Relaxed point defects in Zr2BN (Cmcm)

Each is one defect in a periodic cell, named by the atoms that it adds and removes. Nearby atoms may have rearranged, and its site needn't be the most stable one. Unless it was free, the lattice is the bulk crystal's, which may come from another functional.

One interstitial Si atom (B18N18SiZr36), relaxed in r2SCAN with the lattice free:
73
Lattice="0 0 -9.6676 5.0696 9.6359 0 20.2796 19.2711 0" pbc="T T T"
N 3.337 3.728 -8.866
Zr 3.32 5.942 -8.866
B 6.721 7.995 -8.866
B 6.723 9.578 -8.866
Zr 8.457 11.139 -8.866
N 11.781 13.23 -8.866
Zr 11.805 15.482 -8.866
Zr 15.153 15.501 -8.866
Si 18.54 18.615 -8.866
B 15.136 18.859 -8.866
Zr 16.833 20.669 -8.866
Zr 20.186 20.768 -8.866
N 20.217 22.965 -8.866
Zr 8.375 8.251 -7.268
N 5.011 5.957 -7.219
Zr 5.127 8.222 -7.197
B 10.083 10.074 -7.25
B 6.723 10.328 -7.227
Zr 10.098 13.389 -7.244
Zr 13.453 13.358 -7.232
N 13.491 15.583 -7.228
Zr 16.774 17.84 -7.171
B 18.525 19.751 -7.159
Zr 21.927 22.991 -7.242
N 21.908 25.244 -7.247
N 3.333 3.691 -5.653
N 20.233 22.94 -5.65
Zr 3.324 5.887 -5.642
B 6.729 9.312 -5.64
Zr 8.423 11.079 -5.624
N 11.772 13.292 -5.64
Zr 11.796 15.49 -5.637
Zr 15.149 15.495 -5.643
B 15.141 18.894 -5.634
B 18.533 18.858 -5.615
Zr 16.841 20.68 -5.63
Zr 20.212 20.698 -5.611
N 5.02 5.996 -4.032
Zr 5.05 8.267 -4.032
Zr 8.383 8.274 -4.032
B 6.721 10.109 -4.032
B 10.087 10.074 -4.032
Zr 10.091 13.404 -4.032
Zr 13.462 13.388 -4.032
N 13.475 15.63 -4.032
Zr 16.834 17.873 -4.032
B 18.532 19.683 -4.032
Zr 21.926 23.036 -4.032
N 21.914 25.256 -4.032
Zr 20.212 20.698 -2.454
N 3.333 3.691 -2.412
Zr 3.324 5.887 -2.423
B 6.729 9.312 -2.425
Zr 8.423 11.079 -2.44
N 11.772 13.292 -2.425
Zr 11.796 15.49 -2.428
Zr 15.149 15.495 -2.421
B 15.141 18.894 -2.431
B 18.533 18.858 -2.45
Zr 16.841 20.68 -2.435
N 20.233 22.94 -2.415
Zr 5.127 8.222 -0.868
Zr 16.774 17.84 -0.894
B 18.525 19.751 -0.906
N 5.011 5.957 -0.846
Zr 8.375 8.251 -0.797
B 10.083 10.074 -0.815
B 6.723 10.328 -0.838
Zr 10.098 13.389 -0.821
Zr 13.453 13.358 -0.833
N 13.491 15.583 -0.836
Zr 21.927 22.991 -0.823
N 21.908 25.244 -0.817
